Relaxed structures: amorphous Zn42Ge29W20Ga9 oxide

A learned potential made each cell by melting and quenching, and DFT then relaxed it at 0 K.

A cell of the glass, with its volume free (Ga4Ge10O62W7Zn15), relaxed in r2SCAN+rVV10:
98
Lattice="11.1564 0 0 0 11.1564 0 0 0 11.1564" pbc="T T T"
Zn 6.077 3.657 0.041
O 7.179 5.266 0.091
Zn 8.298 8.765 0.223
O 5.786 10.965 0.201
Zn 0.172 3.524 0.295
W 10.999 6.663 0.258
O 9.057 6.902 0.526
O 6.567 8.028 0.772
O 9.211 1.024 1.089
O 11.145 5.277 1.3
Ge 3.98 7.164 1.347
O 0.297 7.988 1.409
O 3.949 8.891 1.534
Zn 5.773 9.629 1.548
O 5.81 2.471 1.629
Ga 7.052 6.394 1.659
O 0.381 2.422 1.83
O 2.726 0.775 2.047
O 5.187 6.109 2.093
O 8.905 9.51 2.061
O 2.644 6.414 2.221
W 9.527 11.091 2.461
Zn 2.896 10.124 2.596
O 2.879 3.608 2.729
W 1.864 2.153 2.799
Ga 1.218 7.318 2.924
O 7.906 6.115 3.19
O 6.483 9.869 3.265
O 0.036 10.928 3.318
W 6.222 2.488 3.362
Zn 3.938 5.135 3.392
O 7.897 3.102 3.496
O 1.702 8.963 3.618
O 8.531 0.454 3.804
O 5.293 3.796 4.055
O 3.998 10.459 4.118
Ga 8.41 4.767 4.234
O 5.926 1.062 4.446
O 0.47 6.718 4.407
O 1.451 1.813 4.483
O 10.111 4.36 4.664
Ge 0.545 9.794 4.652
W 5.618 10.144 4.797
O 3.735 5.864 5.198
O 5.371 8.299 5.175
O 10.153 9.106 5.153
Ge 0.119 5.38 5.448
Zn 8.847 10.717 5.619
O 1.389 4.282 5.918
O 7.408 4.645 5.869
O 1.482 10.193 6.041
O 7.088 10.176 6.041
Ge 4.542 7.077 6.123
Zn 0.659 2.433 6.18
O 10.14 0.809 6.301
Zn 3.229 4.391 6.461
O 8 7.412 6.519
Zn 6.348 3.087 6.598
Ga 9.801 7.911 6.584
O 4.586 10.725 6.553
O 4.509 3.044 6.705
O 10.604 6.271 6.86
Ge 7.33 5.912 7.094
O 3.406 8.009 7.074
Zn 3.881 1.342 7.191
O 5.613 6.285 7.318
O 1.888 1.444 7.399
O 7.59 1.939 7.378
O 10.374 3.222 7.359
Ge 9.307 1.839 7.461
O 9.242 9.332 7.699
Ge 4.079 9.509 7.723
Ge 1.466 10.927 7.66
Zn 7.232 9.047 7.753
O 2.915 5.242 8.279
Zn 10.193 4.666 8.541
O 8.029 5.103 8.522
O 2.837 10.309 8.597
O 5.453 9.078 8.71
O 0.349 10.226 8.739
O 4.918 1.024 8.887
O 9.652 0.995 9.039
Ge 9.796 10.338 9.066
O 7.533 10.672 9.127
O 7.493 7.549 9.449
O 10.113 6.295 9.646
W 6.311 0.593 9.855
W 2.959 5.175 10.022
Zn 5.655 7.683 10.048
Ge 8.31 6.107 10.076
O 9.857 3.713 10.301
O 7.09 2.166 10.357
O 4.466 4.278 10.39
O 1.835 3.896 10.526
O 1.426 6.454 10.484
Zn 9.07 2.062 10.629
O 9.72 9.66 10.627
O 3.981 6.838 10.74

A cell of the glass, with its volume free (Ga2Ge11O65W8Zn16), relaxed in r2SCAN+rVV10:
102
Lattice="11.1404 0 0 0 11.1404 0 0 0 11.1404" pbc="T T T"
O 10.197 4.289 0.098
O 7.353 9.832 0.149
Ga 9.751 2.402 0.247
O 7.616 5.221 0.24
W 5.588 10.019 0.235
W 2.778 5.502 0.346
O 9.039 7.283 0.528
O 4.65 8.531 0.555
O 9.971 0.589 0.757
Ge 1.402 2.521 0.843
O 2.277 6.99 1.139
O 2.908 1.688 1.197
O 1.611 4.266 1.167
O 4.248 5.066 1.318
O 5.081 0.099 1.413
O 6.245 2.852 1.373
Zn 9.254 5.445 1.434
Zn 8.538 8.954 1.364
Zn 4.334 2.917 1.594
O 8.684 2.983 1.754
Zn 3.214 0.042 2.2
O 0.266 2.212 2.204
O 1.246 10.802 2.17
W 10.665 0.02 2.335
O 10.044 9.509 2.362
O 8.202 0.443 2.659
O 7.08 8.867 2.808
W 7.575 2.035 2.916
O 10.034 5.098 3.066
O 6.474 6.176 3.124
Zn 4.785 5.265 3.245
O 3.871 3.499 3.437
O 3.725 9.853 3.448
Zn 0.08 3.584 3.501
O 5.868 1.708 3.687
O 9.072 7.365 3.949
W 7.268 7.54 3.951
O 10.474 0.586 4.124
O 1.436 5.023 4.111
O 1.463 7.971 4.169
O 8.312 2.567 4.432
O 3.749 6.348 4.466
Ge 2.579 9.318 4.569
Ge 4.829 2.74 4.693
Ge 9.697 5.667 4.683
W 2.072 6.392 4.988
O 5.761 4.214 5.108
O 10.389 4.004 5.342
O 1.743 10.682 5.279
O 8.052 5.69 5.391
O 6.535 8.013 5.54
Ge 0.095 0.137 5.663
O 10.85 6.51 5.762
O 3.111 8.373 6.029
O 4.199 2.007 6.073
Zn 9.318 2.591 6.199
O 0.722 1.635 6.315
Ge 6.925 4.688 6.32
O 10.288 10.02 6.384
Zn 2.624 1.068 6.584
Zn 10.16 8.053 6.681
Zn 0.34 4.742 6.768
O 2.017 5.859 6.767
O 7.745 3.462 7.188
O 3.927 10.773 7.226
O 6.277 6.006 7.331
Ge 6.853 7.721 7.406
O 8.425 8.428 7.459
Ge 3.787 9.055 7.506
O 9.607 1.4 7.706
O 7.179 0.224 7.792
Zn 8.888 10.529 7.753
O 4.134 4.531 7.87
O 5.451 8.676 7.88
Ga 5.445 0.169 8.129
O 0.374 8.032 8.158
O 2.489 2.244 8.269
Zn 0.333 1.832 8.42
O 11.056 3.871 8.372
O 1.153 10.987 8.412
Zn 7.823 1.95 8.466
Zn 2.028 6.735 8.528
O 5.272 1.887 8.784
O 2.8 8.555 8.848
W 3.924 3.121 8.887
Zn 5.367 5.848 9.198
O 9.465 5.998 9.165
W 0.461 9.548 9.201
O 6.862 7.22 9.433
O 9.905 9.973 9.437
Ge 10.791 4.936 9.734
O 4.962 10.579 9.806
O 5.718 4.071 9.91
O 1.182 5.761 10.007
O 3.643 6.288 10.003
O 8.143 2.522 10.306
Ge 8.228 6.569 10.288
O 3.179 3.622 10.466
O 0.418 2.159 10.561
O 1.187 9.28 10.819
Zn 2.897 8.391 10.937
Ge 6.936 3.606 11.055

A cell of the glass, with its volume free (Ga4Ge11O64W7Zn15), relaxed in r2SCAN+rVV10:
101
Lattice="10.9954 0 0 0 10.9954 0 0 0 10.9954" pbc="T T T"
O 9.574 4.98 0.068
O 9.95 8.332 0.299
O 6.253 9.037 0.325
O 2.663 1.587 0.494
O 6.545 4.676 0.71
W 8.205 8.4 0.674
Zn 0.394 9.526 0.743
O 7.035 1.359 0.873
W 2.031 6.241 0.859
Ge 8.847 0.919 1.11
Ga 6.108 2.916 1.094
O 8.244 10.213 1.152
O 0.079 2.962 1.345
O 1.826 8.066 1.304
O 10.579 0.254 1.396
O 4.179 10.731 1.413
Zn 6.153 10.683 1.508
Ge 10.306 4.463 1.552
Zn 5.381 5.967 1.654
O 0.553 5.761 1.798
O 3.344 5.812 1.951
O 4.519 2.674 2.108
W 3.293 1.286 2.224
O 7.964 7.624 2.217
Zn 3.067 9.216 2.206
O 1.86 10.776 2.508
O 8.936 1.608 2.755
O 6.716 3.339 3.011
O 9.278 4.518 2.981
Ge 0.188 0.084 3.086
O 2.083 2.277 3.113
O 10.39 9.493 3.33
O 5.776 6.389 3.448
O 6.534 10.198 3.383
Ge 8.374 3.098 3.482
O 3.936 8.755 3.808
O 4.178 0.598 3.866
Zn 7.803 8.775 3.952
Zn 5.129 3.38 4.107
O 0.107 1.179 4.423
Ge 5.126 9.931 4.443
O 9.201 7.598 4.631
Ge 1.512 2.308 4.837
Ge 10.781 8.438 4.753
O 0.585 3.8 4.883
O 0.859 6.824 4.978
O 3.331 3.057 5.13
O 1.341 9.31 5.064
O 8.436 2.965 5.241
W 5.576 6.651 5.208
Zn 2.621 7.932 5.163
O 6.189 8.489 5.191
O 5.047 4.812 5.448
O 5.958 2.013 5.547
Ga 4.045 1.347 5.84
Ge 0.613 5.247 5.887
O 7.896 0.151 6.044
O 2.155 1.121 6.04
O 4.053 7.12 6.045
Zn 8.895 6.433 6.109
O 4.719 10.568 6.093
O 10.068 9.41 6.194
O 7.009 6.263 6.275
W 7.551 1.785 6.414
Zn 1.511 10.431 6.639
Ga 3.772 4.195 6.721
O 2.009 4.992 6.936
O 10.208 5.4 6.858
O 4.152 2.423 7.507
O 9.252 2.092 7.608
O 8.619 7.846 7.847
O 2.647 9.199 7.751
Zn 4.602 9.648 7.788
O 0.083 10.952 7.895
W 9.812 9.167 7.961
O 6.778 1.815 8.115
Zn 6.951 6.793 8.227
O 4.13 5.114 8.291
O 5.671 8.214 8.567
O 0.259 8.324 8.568
Zn 2.335 5.502 8.807
W 10.157 1.233 8.875
Ge 5.162 1.866 8.853
O 7.101 5.011 8.927
O 4.626 0.23 9.123
O 9.048 10.414 9.074
O 0.565 2.251 9.242
Ge 2.006 8.722 9.336
Zn 5.288 4.813 9.732
O 1.924 7.028 9.949
O 1.421 10.142 10.229
O 5.162 2.872 10.283
Ge 5.175 8.132 10.252
O 3.643 8.984 10.265
O 7.649 7.145 10.437
O 9.278 1.549 10.482
Ga 7.908 5.253 10.527
Zn 3.256 10.976 10.483
O 2.037 4.743 10.708
Zn 1.327 2.897 10.934
O 4.802 6.533 10.86

A cell of the glass, with its volume free (Ga4Ge10O62W7Zn15), relaxed in r2SCAN+rVV10:
98
Lattice="10.9132 0 0 0 10.9132 0 0 0 10.9132" pbc="T T T"
W 2.502 1.436 0.125
Zn 10.757 6.134 0.219
O 0.915 0.703 0.347
O 2.292 3.146 0.538
O 5.405 9.019 0.52
O 6.255 6.322 0.803
O 9.386 10.298 0.818
Ge 6.769 7.979 0.889
Zn 7.757 5.205 1.288
O 3.684 5.649 1.422
Ge 4.445 10.396 1.444
O 9.486 5.733 1.72
Zn 2.569 7.346 1.652
O 3.445 1.089 1.759
O 1.043 6.146 1.964
O 5.845 0.141 2.316
O 3.397 9.279 2.339
O 7.501 8.197 2.443
Zn 8.782 9.703 2.507
O 7.712 3.75 2.604
O 0.042 3.495 2.826
Ge 10.764 5.273 2.855
O 4.78 3.639 3.117
Ge 4.07 5.431 3.099
Zn 3.642 2.164 3.298
O 10.367 8.757 3.332
O 3.396 7.102 3.594
O 10.59 0.641 3.665
O 5.775 5.671 3.735
W 6.573 3.779 3.922
Ge 0.304 2.265 4.037
O 7.845 10.512 4.02
Zn 6.535 7.486 4.098
Ge 3.594 8.804 4.088
O 5.41 9.149 4.083
W 6.135 0.048 4.217
O 6.486 1.983 4.311
O 2.799 4.703 4.272
O 1.945 10.04 4.252
O 4.217 0.613 4.394
O 2.027 2.145 4.437
Ge 0.205 10.009 4.372
O 10.406 5.81 4.528
Ga 9.837 7.59 4.757
O 8.107 7.44 5.193
Ga 2.593 0.536 5.349
O 7.495 4.384 5.309
O 10.322 2.825 5.434
O 3.393 8.842 5.829
O 10.56 9.061 5.802
Zn 9.365 4.565 5.936
W 2.978 4.461 6.087
O 6.119 10.801 6.092
O 5.884 7.27 6.184
O 0.865 0.678 6.356
O 4.242 3.264 6.498
O 3.602 6 6.586
O 8.986 0.817 6.902
O 3.368 0.445 7.05
Ge 10.388 1.9 7.049
O 1.465 4.167 6.98
Ga 4.301 7.803 7.018
O 8.945 6.046 7.165
W 7.49 7.129 7.172
Zn 9.592 9.862 7.232
Ge 5.022 10.872 7.466
O 8.012 8.753 7.615
O 9.773 3.516 7.704
O 0.675 7.008 7.819
O 7.103 3.689 8.045
Ga 1.735 0.468 8.12
O 5.02 9.288 8.173
Zn 5.144 3.05 8.335
Zn 7.755 0.809 8.381
Zn 0.277 5.094 8.35
O 5.85 1.158 8.457
O 0.251 1.507 8.63
O 6.6 6.541 8.619
O 3.307 7.52 8.594
O 1.45 9.601 8.636
O 9.355 10.301 9.14
W 1.546 7.829 9.162
O 2.807 1.59 9.255
W 8.399 3.734 9.273
O 4.38 4.337 9.489
O 8.656 2.006 9.788
O 9.69 4.978 9.757
O 1.419 5.824 9.91
Zn 4.116 8.936 9.912
Zn 5.73 5.502 10.023
Zn 10.172 0.847 10.301
O 10.712 7.986 10.283
Ge 9.367 9.109 10.442
O 7.963 8.09 10.52
O 7.279 4.192 10.62
Zn 2.924 4.836 10.672
O 3.775 10.74 10.731
O 2.42 8.12 10.841

A cell of the glass, with its volume free (Ga2Ge11O65W8Zn16), relaxed in r2SCAN+rVV10:
102
Lattice="11.1244 0 0 0 11.1244 0 0 0 11.1244" pbc="T T T"
Zn 1.977 6.205 0.07
Ge 0.131 8.91 0.199
O 7.556 9.642 0.188
O 1.632 8.096 0.585
Zn 3.662 3.454 0.972
O 2.138 4.564 1.017
O 3.939 1.499 1.235
O 7.818 7.004 1.319
Zn 3.226 8.907 1.314
O 10.248 9.062 1.635
W 10.257 1.809 1.662
W 9.507 7.262 1.681
O 4.942 9.882 1.791
Zn 6.83 9.08 1.881
O 0.29 0.535 2.023
O 10.519 5.857 2.1
O 8.583 1.399 2.206
O 2.582 10.459 2.419
W 4.413 0.399 2.518
Zn 0.943 4.678 2.464
O 10.653 3.243 2.713
O 4.1 3.639 2.933
O 3.531 7.611 2.901
O 6.081 0.867 3.036
O 7.896 10.125 3.267
O 9.245 7.933 3.423
O 6.24 8.069 3.458
Ge 7.783 0.775 3.706
O 5.479 5.631 3.93
W 1.5 10.928 3.892
O 8.278 5.118 4.036
O 0.092 9.754 3.956
O 3.571 0.846 4.056
O 1.999 4.963 4.118
W 4.757 7.44 4.149
Ge 9.407 9.645 4.186
Zn 9.264 3.451 4.318
O 0.997 1.416 4.397
W 3.808 4.353 4.501
O 9.27 0.282 4.737
O 7.617 2.266 4.671
Zn 8.921 6.824 4.97
Ge 6.867 5.02 5.106
O 2.305 10.265 5.315
O 3.216 3.038 5.528
O 3.72 6.127 5.499
O 4.435 8.646 5.451
O 5.522 3.916 5.585
Zn 1.388 6.109 5.646
O 9.277 8.761 5.736
Zn 1.173 2.881 5.833
O 10.346 3.009 5.852
O 10.566 6.544 5.966
O 7.13 6.599 6.038
Zn 3.598 1.014 6.193
O 5.556 1.25 6.206
O 1.527 7.978 6.268
Zn 10.054 1.01 6.422
O 7.817 4.097 6.415
Ge 10.902 8.412 6.558
W 6.826 2.424 6.653
Ga 3.047 9.023 6.678
O 11.061 10.271 6.839
Zn 9.991 4.67 6.851
O 1.049 4.622 6.997
O 1.899 1.603 7.101
O 8.194 1.475 7.291
Zn 4.306 6.027 7.322
O 3.639 10.566 7.536
Ge 7.477 6.465 7.84
O 3.742 7.805 8.039
O 6.159 2.989 8.27
O 8.977 5.612 8.274
O 7.815 8.117 8.332
O 10.672 8.267 8.311
O 5.957 5.808 8.365
O 10.622 1.123 8.469
O 3.479 4.734 8.507
Ge 1.753 4.571 8.626
Ga 10.483 10.169 8.615
Ge 1.236 1.524 8.706
O 8.652 10.468 8.968
O 5.841 10.476 9.075
Zn 10.358 6.596 9.203
Ge 3.757 10.982 9.252
Zn 8.922 1.371 9.486
O 1.289 3.104 9.465
O 0.993 5.865 9.529
O 2.06 0.31 9.622
O 4.372 1.449 9.614
W 7.192 9.458 9.574
Ge 4.288 8.01 9.698
Ge 5.856 2.32 9.919
Zn 4.895 5.189 9.906
O 5.991 8.011 10.047
O 3.653 9.536 10.341
O 7.338 1.665 10.444
O 11.04 10.273 10.356
O 3.843 6.658 10.711
O 5.24 3.648 10.927
O 10.179 7.451 10.961
O 10.17 2.119 11.066

A cell of the glass, with its volume free (Ga4Ge11O64W7Zn15), relaxed in r2SCAN+rVV10:
101
Lattice="10.9173 0 0 0 10.9173 0 0 0 10.9173" pbc="T T T"
O 9 9.134 0.023
W 0.566 0.418 0.17
O 1.173 8.035 0.248
O 6.534 3.042 0.26
O 10.149 5.477 0.316
O 1.683 1.788 0.635
Zn 4.834 3.904 0.563
O 5.406 7.764 0.604
Zn 5.8 1.193 0.821
Zn 4.457 9.422 0.82
O 2.438 4.444 1.267
O 7.482 6.003 1.265
O 4.363 2.14 1.512
O 7.791 0.979 1.596
O -0.001 10.474 1.59
O 2.721 9.842 1.717
Ga 9.055 5.317 1.777
Ge 6.03 6.705 1.845
O 4.874 5.31 1.929
Ge 1.75 8.358 1.898
O 2.973 7.095 1.998
Zn 9.772 8.786 1.953
O 8.94 3.498 2.215
O 5.291 9.943 2.616
O 8.122 9.257 2.768
W 3.041 5.429 2.852
O 0.377 8.131 2.909
W 8.015 2.158 2.964
Ga 4.664 2.381 3.262
O 9.687 6.135 3.277
O 6.452 2.976 3.441
O 1.326 5.472 3.43
O 6.203 7.506 3.437
Zn 3.328 10.376 3.528
O 3.466 3.725 3.736
W 6.673 9.637 3.728
O 6.83 0.514 4.051
O 9.156 1.594 4.189
O 3.987 1.053 4.343
O 3.772 6.2 4.31
O 2.611 8.972 4.593
W 10.874 6.108 4.711
O 1.345 2.076 5.308
Zn 5.679 6.945 5.25
O 10.203 4.643 5.402
O 5.803 9.225 5.369
Zn 3.082 2.913 5.451
O 10.23 7.48 5.637
O 8.227 9.828 5.567
Zn 8.001 0.915 5.781
O 5.312 5.02 5.926
O 1.561 6.036 5.899
Zn 4.896 0.513 5.993
O 7.602 2.746 6.155
Ga 3.468 5.671 6.167
Ge 3.028 8.759 6.249
Zn 9.93 9.178 6.371
O 4.732 2.465 6.506
O 0.275 10.602 6.543
O 4.09 7.382 6.625
Ge 6.225 3.695 6.688
O 7.079 7.468 6.693
W 0.752 1.371 6.816
Zn 9.197 3.914 6.909
Ge 7.044 9.284 6.909
O 3.595 10.301 6.888
O 6.515 0.18 7.129
O 2.885 4.132 7.179
O 10.213 2.245 7.281
O 7.558 4.915 7.261
O 1.793 8.531 7.544
Zn 1.253 5.124 7.682
O 2.096 1.589 8.047
O 8.646 9.347 8.013
O 10.339 5.176 8.131
Ge 7.019 6.343 8.088
Ga 3.916 2.722 8.275
O 5.92 3.308 8.481
O 6.018 9.173 8.512
Zn 2.984 10.639 8.705
O 5.505 6.086 8.852
Ge 5.971 0.015 8.973
O 4.475 0.976 9
O 10.726 7.946 8.987
O 2.081 6.296 9.152
O 8.191 6.813 9.327
O 7.432 1.068 9.404
O 8.772 3.515 9.428
W 1.646 7.985 9.352
Ge 9.07 8.313 9.393
Ge 7.206 2.842 9.612
Zn 5.012 7.732 9.575
O 3.353 8.806 9.733
O 1.266 10.336 9.747
O 0.721 3.621 9.79
Ge 10.129 4.593 9.762
O 3.551 3.459 9.969
O 10.004 1.08 10.436
O 5.882 10.492 10.772
Zn 8.285 0.001 10.892
Ge 2.051 3.41 10.873
